Relaxed structures: Fm-3m Pt(110) on Pnma Ni3B(010)

8 cells of Pt(110) on 4 of Ni3B(010), with [1-11] along [101]; the film is strained by +3.0% and −1.4% in the plane and −0.7% along its normal. The learned potential PET-MAD placed the film on the substrate, for up to three pairs of terminations. DFT then relaxed up to 6 Å on each side of the interface, with the rest of the substrate held and the rest of the film rigid, and the same atoms of each slab alone.

The interface (B32Ni96Pt72), relaxed in r2SCAN+rVV10:
200
Lattice="4.3277 5.1392 0 -8.6554 10.2784 0 0 0 38.4" pbc="T T F"
Ni -1.607 2.408 7.123
Ni -0.561 4.976 7.12
Ni 3.766 4.976 7.12
Ni -5.935 7.547 7.123
Ni -1.607 7.547 7.123
Ni -4.889 10.116 7.12
Ni -0.561 10.116 7.12
Ni -5.935 12.686 7.123
B 0.165 3.189 7.267
B -2.333 5.758 7.269
B 1.995 5.758 7.269
B -4.162 8.328 7.267
B 0.165 8.328 7.267
B -6.66 10.897 7.269
B -2.333 10.897 7.269
B -4.162 13.467 7.267
Ni 0.641 1.612 8.217
Ni -2.811 4.181 8.218
Ni 1.517 4.181 8.218
Ni -3.686 6.751 8.217
Ni 0.641 6.751 8.217
Ni -7.138 9.32 8.218
Ni -2.811 9.32 8.218
Ni -3.686 11.891 8.217
Ni -0.658 3.49 9.155
Ni -1.511 6.056 9.155
Ni 2.816 6.056 9.155
Ni -4.986 8.63 9.155
Ni -0.658 8.63 9.155
Ni -5.839 11.196 9.155
Ni -1.511 11.196 9.155
Ni -4.986 13.769 9.155
Ni 1.59 2.716 10.338
Ni -3.756 5.287 10.339
Ni 0.572 5.287 10.339
Ni -2.738 7.855 10.338
Ni 1.59 7.855 10.338
Ni -8.084 10.426 10.339
Ni -3.756 10.426 10.339
Ni -2.738 12.994 10.338
B -0.256 1.964 10.368
B -1.913 4.532 10.372
B 2.414 4.532 10.372
B -4.584 7.103 10.368
B -0.256 7.103 10.368
B -6.241 9.671 10.372
B -1.913 9.671 10.372
B -4.584 12.242 10.368
Ni -0.669 3.496 11.582
Ni -1.494 6.066 11.582
Ni 2.833 6.066 11.582
Ni -4.997 8.635 11.582
Ni -0.669 8.635 11.582
Ni -5.822 11.205 11.582
Ni -1.494 11.205 11.582
Ni -4.997 13.775 11.582
Ni 0.669 1.643 12.39
Ni -2.833 4.213 12.39
Ni 1.494 4.213 12.39
Ni -3.658 6.782 12.39
Ni 0.669 6.782 12.39
Ni -7.161 9.352 12.39
Ni -2.833 9.352 12.39
Ni -3.658 11.921 12.39
Ni -1.599 2.431 13.621
B 0.266 3.174 13.621
Ni -0.565 5.001 13.621
Ni 3.763 5.001 13.621
B -2.43 5.744 13.621
B 1.898 5.744 13.621
Ni -5.927 7.57 13.621
Ni -1.599 7.57 13.621
B -4.061 8.313 13.621
B 0.266 8.313 13.621
Ni -4.893 10.14 13.621
Ni -0.565 10.14 13.621
B -6.758 10.883 13.621
B -2.43 10.883 13.621
Ni -5.927 12.71 13.621
B -4.061 13.453 13.621
Ni 0.659 6.745 14.838
Ni -3.641 6.806 14.85
Ni -7.163 9.382 14.814
Ni -3.682 11.914 14.846
Ni 0.694 1.652 14.858
Ni -2.827 4.223 14.857
Ni 1.472 4.222 14.864
Ni -2.818 9.335 14.853
Ni 2.886 6.039 15.642
Ni -4.967 8.7 15.642
Ni -1.505 11.195 15.577
Ni -4.994 13.787 15.627
Ni -0.655 3.478 15.706
Ni -1.493 6.081 15.729
Ni -0.659 8.589 15.721
Ni -5.826 11.211 15.717
Ni -2.636 13.098 16.724
B 2.34 4.507 16.755
Ni -3.793 5.33 16.845
B -4.646 7.13 16.771
Ni 1.641 7.722 16.766
B -1.976 9.666 16.786
B -1.902 4.511 16.891
Ni -3.814 10.383 16.927
Ni -7.954 10.461 16.882
B -4.568 12.292 16.855
B -0.391 1.944 17.02
Ni 1.532 2.719 16.991
Ni 0.515 5.291 16.984
Ni -2.79 7.817 16.98
B -0.356 7.138 17.063
B -6.023 9.694 17.087
Ni -1.523 11.222 17.944
Ni -4.996 13.959 18.016
Ni 2.637 5.893 18.122
Ni -0.626 3.562 18.228
Ni -4.841 8.446 18.247
Ni -0.978 8.733 18.22
Ni -5.764 11.285 18.218
Ni -1.602 6.013 18.3
Ni -2.952 3.971 18.531
Ni -3.56 12.172 18.571
Ni 0.428 1.527 18.866
Ni 0.59 6.921 18.858
Ni -7.069 9.245 18.86
Ni -3.05 9.908 19.23
Ni -4.032 5.804 19.343
Ni 2.15 2.941 19.555
Pt 0.767 4.842 20.082
Pt -2.678 7.675 20.078
Pt -5.899 7.188 20.247
Pt 3.602 4.979 20.296
Pt -1.727 4.064 20.515
Pt -0.129 8.581 20.531
Pt -6.72 10.889 20.6
Pt -4.239 11.581 20.678
Pt 0.097 2.363 21.548
Pt 1.788 6.829 21.644
Pt -0.922 6.285 21.739
Pt -4.748 9.178 21.652
Pt -2.106 10.016 21.693
Pt -3.661 5.644 21.789
Pt -3.187 13.827 21.843
Pt -5.906 13.265 21.922
Pt 0.926 4.611 23.065
Pt 3.645 5.269 23.123
Pt -5.558 7.093 23.12
Pt -2.818 7.801 23.113
Pt -1.734 3.924 23.167
Pt -0.101 8.447 23.198
Pt -6.634 10.972 23.239
Pt -3.922 11.565 23.259
Pt 0.141 2.349 24.47
Pt -3.622 5.548 24.523
Pt -0.927 6.169 24.52
Pt 1.77 6.801 24.508
Pt -4.719 9.324 24.51
Pt -1.997 10.008 24.515
Pt -5.814 13.262 24.568
Pt -3.105 13.867 24.556
Pt -1.745 3.916 25.914
Pt 0.96 4.559 25.914
Pt 3.664 5.201 25.914
Pt -5.532 7.128 25.914
Pt -2.827 7.771 25.914
Pt -0.122 8.413 25.914
Pt -6.614 10.983 25.914
Pt -3.909 11.625 25.914
Pt 0.15 2.31 27.266
Pt -3.636 5.522 27.266
Pt -0.932 6.165 27.266
Pt 1.773 6.807 27.266
Pt -4.718 9.377 27.266
Pt -2.013 10.019 27.266
Pt -5.8 13.231 27.266
Pt -3.095 13.874 27.266
Pt -1.74 3.916 28.632
Pt 0.965 4.559 28.632
Pt 3.67 5.201 28.632
Pt -5.527 7.128 28.632
Pt -2.822 7.771 28.632
Pt -0.117 8.413 28.632
Pt -6.609 10.983 28.632
Pt -3.904 11.625 28.632
Pt 0.156 2.309 30.134
Pt -3.63 5.521 30.134
Pt -0.925 6.164 30.134
Pt 1.779 6.806 30.134
Pt -4.712 9.376 30.134
Pt -2.007 10.018 30.134
Pt -5.794 13.23 30.134
Pt -3.089 13.872 30.134
Pt -1.736 3.916 31.285
Pt 0.968 4.558 31.285
Pt 3.673 5.201 31.285
Pt -5.523 7.128 31.285
Pt -2.818 7.77 31.285
Pt -0.113 8.413 31.285
Pt -6.605 10.982 31.285
Pt -3.9 11.625 31.285

The strained slab of Fm-3m Pt(110) alone (Pt72), relaxed in r2SCAN+rVV10:
72
Lattice="4.3277 5.1392 0 -8.6554 10.2784 0 0 0 24" pbc="T T F"
Pt -1.592 3.901 6.653
Pt 1.113 4.544 6.653
Pt 3.818 5.186 6.653
Pt -5.379 7.112 6.653
Pt -2.674 7.755 6.652
Pt 0.031 8.397 6.653
Pt -6.46 10.967 6.653
Pt -3.756 11.609 6.653
Pt 0.283 2.301 7.788
Pt -3.505 5.513 7.788
Pt -0.8 6.156 7.788
Pt 1.906 6.798 7.787
Pt -7.291 8.725 7.787
Pt -4.586 9.367 7.787
Pt -1.882 10.009 7.788
Pt -5.668 13.223 7.787
Pt -1.667 3.924 9.299
Pt 1.038 4.566 9.299
Pt 3.742 5.208 9.299
Pt -5.454 7.135 9.299
Pt -2.749 7.778 9.299
Pt -0.044 8.421 9.299
Pt -6.536 10.99 9.299
Pt -3.831 11.632 9.299
Pt 0.205 2.325 10.617
Pt -3.581 5.537 10.617
Pt -0.876 6.179 10.617
Pt 1.829 6.821 10.617
Pt -4.663 9.391 10.617
Pt -1.958 10.033 10.618
Pt -5.745 13.246 10.617
Pt -3.04 13.888 10.617
Pt -1.691 3.934 12.008
Pt 1.014 4.577 12.008
Pt 3.718 5.219 12.008
Pt -5.478 7.146 12.008
Pt -2.773 7.789 12.008
Pt -0.068 8.431 12.008
Pt -6.56 11.001 12.008
Pt -3.855 11.643 12.008
Pt 0.204 2.328 13.36
Pt -3.583 5.54 13.36
Pt -0.878 6.183 13.36
Pt 1.827 6.825 13.36
Pt -7.369 8.752 13.36
Pt -4.664 9.395 13.36
Pt -1.96 10.037 13.36
Pt -5.746 13.249 13.36
Pt -1.686 3.934 14.726
Pt 1.019 4.577 14.726
Pt 3.723 5.219 14.726
Pt -5.473 7.146 14.726
Pt -2.768 7.789 14.726
Pt -0.063 8.431 14.726
Pt -6.555 11.001 14.726
Pt -3.85 11.643 14.726
Pt 0.21 2.327 16.228
Pt -3.576 5.539 16.228
Pt -0.872 6.182 16.228
Pt 1.833 6.824 16.228
Pt -7.363 8.751 16.228
Pt -4.658 9.394 16.228
Pt -1.953 10.036 16.228
Pt -5.74 13.248 16.228
Pt -1.682 3.934 17.379
Pt 1.022 4.577 17.379
Pt 3.727 5.219 17.379
Pt -5.469 7.146 17.379
Pt -2.764 7.788 17.379
Pt -0.059 8.431 17.379
Pt -6.551 11.001 17.379
Pt -3.846 11.643 17.379

The interface (B32Ni96Pt72), relaxed in r2SCAN+rVV10:
200
Lattice="4.3277 5.1392 0 -8.6554 10.2784 0 0 0 38.4" pbc="T T F"
Ni 0.685 1.649 6.983
Ni -2.857 4.216 6.983
Ni 1.47 4.216 6.983
Ni -3.643 6.788 6.983
Ni 0.685 6.788 6.983
Ni -7.185 9.356 6.983
Ni -2.857 9.356 6.983
Ni -3.643 11.928 6.983
Ni -1.563 2.423 8.067
B 0.273 3.183 8.141
Ni -0.606 4.995 8.067
Ni 3.721 4.995 8.067
B -2.444 5.75 8.14
B 1.883 5.75 8.14
Ni -5.891 7.562 8.067
Ni -1.563 7.562 8.067
B -4.055 8.322 8.141
B 0.273 8.322 8.141
Ni -4.934 10.135 8.067
Ni -0.606 10.135 8.067
B -6.772 10.89 8.14
B -2.444 10.89 8.14
Ni -5.891 12.701 8.067
B -4.055 13.461 8.141
Ni 0.659 1.638 9.368
Ni -2.827 4.205 9.369
Ni 1.5 4.205 9.369
Ni -3.668 6.777 9.368
Ni 0.659 6.777 9.368
Ni -7.155 9.344 9.369
Ni -2.827 9.344 9.369
Ni -3.668 11.916 9.368
Ni -0.668 3.501 10.134
Ni -1.5 6.069 10.134
Ni 2.828 6.069 10.134
Ni -4.996 8.64 10.134
Ni -0.668 8.64 10.134
Ni -5.828 11.208 10.134
Ni -1.5 11.208 10.134
Ni -4.996 13.779 10.134
B -0.263 1.967 11.363
Ni 1.6 2.713 11.377
B -1.904 4.537 11.365
B 2.424 4.537 11.365
Ni -3.766 5.284 11.377
Ni 0.562 5.284 11.377
B -4.591 7.106 11.363
B -0.263 7.106 11.363
Ni -2.727 7.853 11.377
Ni 1.6 7.853 11.377
B -6.232 9.676 11.365
B -1.904 9.676 11.365
Ni -8.094 10.423 11.377
Ni -3.766 10.423 11.377
B -4.591 12.245 11.363
Ni -2.727 12.992 11.377
Ni -0.669 3.496 12.591
Ni -1.494 6.066 12.591
Ni 2.833 6.066 12.591
Ni -4.997 8.635 12.591
Ni -0.669 8.635 12.591
Ni -5.822 11.205 12.591
Ni -1.494 11.205 12.591
Ni -4.997 13.775 12.591
Ni 0.669 1.643 13.399
Ni -2.833 4.213 13.399
Ni 1.494 4.213 13.399
Ni -3.658 6.782 13.399
Ni 0.669 6.782 13.399
Ni -7.161 9.352 13.399
Ni -2.833 9.352 13.399
Ni -3.658 11.921 13.399
Ni -1.592 2.428 14.621
B 0.278 3.177 14.627
Ni -0.559 5.01 14.606
Ni 3.759 5.011 14.636
B -2.419 5.743 14.62
B 1.904 5.751 14.623
Ni -5.942 7.575 14.623
Ni -1.591 7.568 14.633
B -4.075 8.298 14.625
B 0.266 8.311 14.626
Ni -4.899 10.133 14.634
Ni -0.568 10.129 14.61
B -6.757 10.884 14.637
B -2.45 10.877 14.635
Ni -5.929 12.719 14.646
B -4.066 13.469 14.624
Ni 1.496 4.236 15.846
Ni 0.698 6.786 15.849
Ni -3.699 11.949 15.848
Ni 0.67 1.644 15.872
Ni -2.854 4.224 15.854
Ni -3.635 6.771 15.868
Ni -2.855 9.328 15.863
Ni -7.179 9.363 15.878
Ni -0.664 3.512 16.6
Ni -1.505 11.187 16.579
Ni -1.447 6.041 16.661
Ni 2.839 6.063 16.725
Ni -5.015 8.606 16.673
Ni -0.665 8.6 16.698
Ni -5.86 11.198 16.686
Ni -5 13.861 16.711
B -0.173 1.988 17.785
B -1.918 4.465 17.78
B -4.585 7.036 17.818
B -1.999 9.58 17.752
B -4.659 12.255 17.827
Ni 1.645 2.806 17.906
Ni 0.65 5.347 17.873
Ni -2.659 7.73 17.944
Ni 1.487 7.893 17.912
B -6.083 9.697 17.945
Ni -3.811 10.447 17.888
Ni -2.776 12.942 17.865
Ni -3.781 5.229 17.969
B -0.482 7.15 18.037
Ni -8.074 10.463 18.042
B 2.597 4.643 18.123
Ni -1.635 11.078 18.902
Ni -0.489 3.502 18.981
Ni -1.671 5.797 19.142
Ni -4.572 8.554 19.082
Ni 2.89 6.418 19.198
Ni -5.904 11.39 19.2
Ni -4.871 13.606 19.217
Ni -0.877 8.859 19.333
Pt -6.777 9.194 19.891
Pt 0.371 6.812 19.962
Pt 1.652 4.358 20.097
Pt -3.689 11.502 20.319
Pt -2.443 3.744 20.422
Pt -2.778 7.514 20.552
Pt 4.187 5.254 20.932
Pt -5.405 7.017 20.895
Pt -0.033 2.665 21.31
Pt -5.963 12.702 21.623
Pt -4.726 9.392 21.68
Pt -1.077 5.741 21.844
Pt -2.012 9.731 21.762
Pt -3.785 5.242 21.985
Pt 1.94 6.412 21.982
Pt -3.266 13.467 22.158
Pt 0.835 4.245 23.22
Pt -0.26 8.03 23.158
Pt -6.802 10.687 23.16
Pt -1.902 3.593 23.266
Pt -2.982 7.505 23.27
Pt -4.114 11.295 23.337
Pt 3.542 4.788 23.405
Pt -1.373 11.888 23.433
Pt -0.013 1.994 24.559
Pt -1.087 5.844 24.615
Pt -4.887 9.051 24.601
Pt -2.18 9.639 24.648
Pt -6.024 12.855 24.613
Pt -3.796 5.157 24.685
Pt 1.62 6.478 24.659
Pt -3.257 13.549 24.751
Pt -1.904 3.573 26.043
Pt 0.8 4.216 26.043
Pt 3.505 4.858 26.043
Pt -5.691 6.785 26.043
Pt -2.986 7.428 26.043
Pt -0.281 8.07 26.043
Pt -6.773 10.64 26.043
Pt -4.068 11.282 26.043
Pt -0.009 1.968 27.395
Pt -3.796 5.179 27.395
Pt -1.091 5.822 27.395
Pt 1.614 6.464 27.395
Pt -4.878 9.034 27.395
Pt -2.173 9.676 27.395
Pt -5.96 12.888 27.395
Pt -3.255 13.531 27.395
Pt -1.899 3.573 28.761
Pt 0.805 4.216 28.761
Pt 3.51 4.858 28.761
Pt -5.686 6.785 28.761
Pt -2.981 7.428 28.761
Pt -0.276 8.07 28.761
Pt -6.768 10.64 28.761
Pt -4.063 11.282 28.761
Pt -0.003 1.966 30.263
Pt -3.789 5.178 30.263
Pt -1.085 5.821 30.263
Pt 1.62 6.463 30.263
Pt -4.871 9.033 30.263
Pt -2.167 9.675 30.263
Pt -5.953 12.887 30.263
Pt -3.249 13.53 30.263
Pt -1.896 3.573 31.414
Pt 0.809 4.216 31.414
Pt 3.514 4.858 31.414
Pt -5.682 6.785 31.414
Pt -2.977 7.428 31.414
Pt -0.273 8.07 31.414
Pt -6.764 10.64 31.414
Pt -4.059 11.282 31.414

The interface (B32Ni96Pt72), relaxed in r2SCAN+rVV10:
200
Lattice="4.3277 5.1392 0 -8.6554 10.2784 0 0 0 38.4" pbc="T T F"
Ni -0.72 3.484 7.053
Ni -1.444 6.051 7.053
Ni 2.884 6.051 7.053
Ni -5.048 8.623 7.053
Ni -0.72 8.623 7.053
Ni -5.771 11.191 7.053
Ni -1.444 11.191 7.053
Ni -5.048 13.762 7.053
Ni 0.711 1.646 7.631
Ni -2.874 4.216 7.634
Ni 1.454 4.216 7.634
Ni -3.617 6.785 7.631
Ni 0.711 6.785 7.631
Ni -7.201 9.355 7.634
Ni -2.874 9.355 7.634
Ni -3.617 11.924 7.631
Ni -1.621 2.427 8.939
B 0.274 3.156 8.884
Ni -0.541 4.996 8.939
Ni 3.786 4.996 8.939
B -2.44 5.727 8.885
B 1.888 5.727 8.885
Ni -5.949 7.566 8.939
Ni -1.621 7.566 8.939
B -4.053 8.296 8.884
B 0.274 8.296 8.884
Ni -4.869 10.135 8.939
Ni -0.541 10.135 8.939
B -6.768 10.867 8.885
B -2.44 10.867 8.885
Ni -5.949 12.705 8.939
B -4.053 13.435 8.884
Ni 0.661 1.637 10.137
Ni -2.826 4.207 10.137
Ni 1.501 4.207 10.137
Ni -3.667 6.777 10.137
Ni 0.661 6.777 10.137
Ni -7.154 9.346 10.137
Ni -2.826 9.346 10.137
Ni -3.667 11.916 10.137
Ni -0.663 3.499 10.939
Ni -1.501 6.068 10.938
Ni 2.826 6.068 10.938
Ni -4.991 8.638 10.939
Ni -0.663 8.638 10.939
Ni -5.829 11.207 10.938
Ni -1.501 11.207 10.938
Ni -4.991 13.777 10.939
B -0.266 1.965 12.162
Ni 1.599 2.708 12.162
B -1.898 4.535 12.162
B 2.43 4.535 12.162
Ni -3.763 5.278 12.162
Ni 0.565 5.278 12.162
B -4.594 7.104 12.162
B -0.266 7.104 12.162
Ni -2.729 7.847 12.162
Ni 1.599 7.847 12.162
B -6.225 9.674 12.162
B -1.898 9.674 12.162
Ni -8.091 10.417 12.162
Ni -3.763 10.417 12.162
B -4.594 12.243 12.162
Ni -2.729 12.986 12.162
Ni -0.669 3.496 13.393
Ni -1.494 6.066 13.393
Ni 2.833 6.066 13.393
Ni -4.997 8.635 13.393
Ni -0.669 8.635 13.393
Ni -5.822 11.205 13.393
Ni -1.494 11.205 13.393
Ni -4.997 13.775 13.393
Ni 0.669 1.648 14.206
Ni -2.832 4.228 14.225
Ni 1.488 4.201 14.205
Ni -3.654 6.777 14.191
Ni 0.662 6.781 14.21
Ni -7.16 9.347 14.173
Ni -2.837 9.36 14.181
Ni -3.65 11.928 14.198
Ni -1.628 2.423 15.386
B 0.246 3.161 15.426
Ni 3.767 4.973 15.408
B 1.89 5.722 15.424
B -2.425 5.773 15.448
Ni -1.597 7.605 15.422
B -4.086 8.328 15.379
B 0.284 8.324 15.444
Ni -0.581 10.127 15.432
Ni -4.9 10.164 15.426
B -6.729 10.904 15.373
B -2.432 10.885 15.418
Ni -5.89 12.716 15.448
B -4.022 13.436 15.44
Ni -0.548 5.034 15.474
Ni -5.945 7.569 15.491
Ni -3.762 6.798 16.625
Ni -7.16 9.408 16.593
Ni -2.846 9.359 16.614
Ni 0.756 1.623 16.684
Ni 1.494 4.178 16.666
Ni -2.845 4.288 16.728
Ni 0.741 6.856 16.703
Ni -3.665 11.879 16.676
Ni -0.693 3.372 17.363
Ni 2.895 5.985 17.405
Ni -1.555 6.247 17.447
Ni -0.688 8.665 17.505
Ni -4.947 8.8 17.468
Ni -1.485 11.04 17.587
Ni -5.77 11.232 17.568
Ni -5.033 13.765 17.574
Ni -2.595 13.034 18.442
B -0.231 1.864 18.537
B -1.806 4.544 18.476
Ni 0.241 5.234 18.518
B -4.734 7.15 18.544
Ni -2.868 7.878 18.541
B 2.255 4.6 18.585
B 0.093 7.185 18.583
Ni -7.938 10.248 18.651
B -4.477 12.279 18.723
Ni -3.588 5.566 18.912
B -1.73 9.611 18.911
B -6.017 9.707 18.902
Ni -3.664 10.428 18.89
Ni 1.41 2.891 18.962
Ni 2.128 7.653 19.061
Pt 0.006 8.631 20.026
Pt -6.006 11.39 20.152
Pt -5.188 8.208 20.258
Pt -1.465 4.806 20.444
Pt 1.669 5.287 20.438
Pt -0.203 1.25 20.498
Pt -3.58 12.549 20.608
Pt -2.539 8.89 20.696
Pt -3.34 6.408 21.622
Pt 2.033 7.707 21.782
Pt -1.623 11.062 21.832
Pt 0.519 3.334 21.863
Pt -0.658 6.944 21.885
Pt -7.106 9.65 21.887
Pt -5.394 14.094 21.908
Pt -4.356 10.307 21.991
Pt 0.177 9.334 23.068
Pt -0.348 1.05 23.229
Pt -1.477 4.804 23.233
Pt 1.291 5.496 23.219
Pt -5.154 8.056 23.209
Pt -6.301 11.905 23.186
Pt -2.459 8.693 23.305
Pt -3.571 12.572 23.318
Pt -3.32 6.416 24.54
Pt 0.454 3.259 24.613
Pt 3.152 3.907 24.622
Pt -0.621 7.101 24.606
Pt 2.052 7.748 24.581
Pt -7.114 9.697 24.619
Pt -1.669 10.965 24.608
Pt -4.403 10.31 24.654
Pt -0.364 1.006 25.994
Pt -1.446 4.86 25.994
Pt 1.259 5.503 25.994
Pt -5.233 8.072 25.994
Pt -2.528 8.715 25.994
Pt 0.177 9.357 25.994
Pt -6.315 11.927 25.994
Pt -3.61 12.569 25.994
Pt 0.449 3.254 27.346
Pt 3.154 3.897 27.346
Pt -3.337 6.467 27.346
Pt -0.633 7.109 27.346
Pt 2.072 7.751 27.346
Pt -7.124 9.678 27.346
Pt -4.419 10.321 27.346
Pt -1.715 10.963 27.346
Pt -0.359 1.006 28.712
Pt -1.441 4.86 28.712
Pt 1.264 5.503 28.712
Pt -5.228 8.072 28.712
Pt -2.523 8.715 28.712
Pt 0.182 9.357 28.712
Pt -6.31 11.927 28.712
Pt -3.605 12.569 28.712
Pt 0.455 3.253 30.214
Pt 3.16 3.896 30.214
Pt -3.331 6.465 30.214
Pt -0.627 7.108 30.214
Pt 2.078 7.75 30.214
Pt -7.118 9.677 30.214
Pt -4.413 10.32 30.214
Pt -1.708 10.962 30.214
Pt -0.355 1.006 31.364
Pt -1.437 4.86 31.364
Pt 1.267 5.503 31.364
Pt -5.224 8.072 31.364
Pt -2.519 8.715 31.364
Pt 0.186 9.357 31.364
Pt -6.306 11.927 31.364
Pt -3.601 12.569 31.364
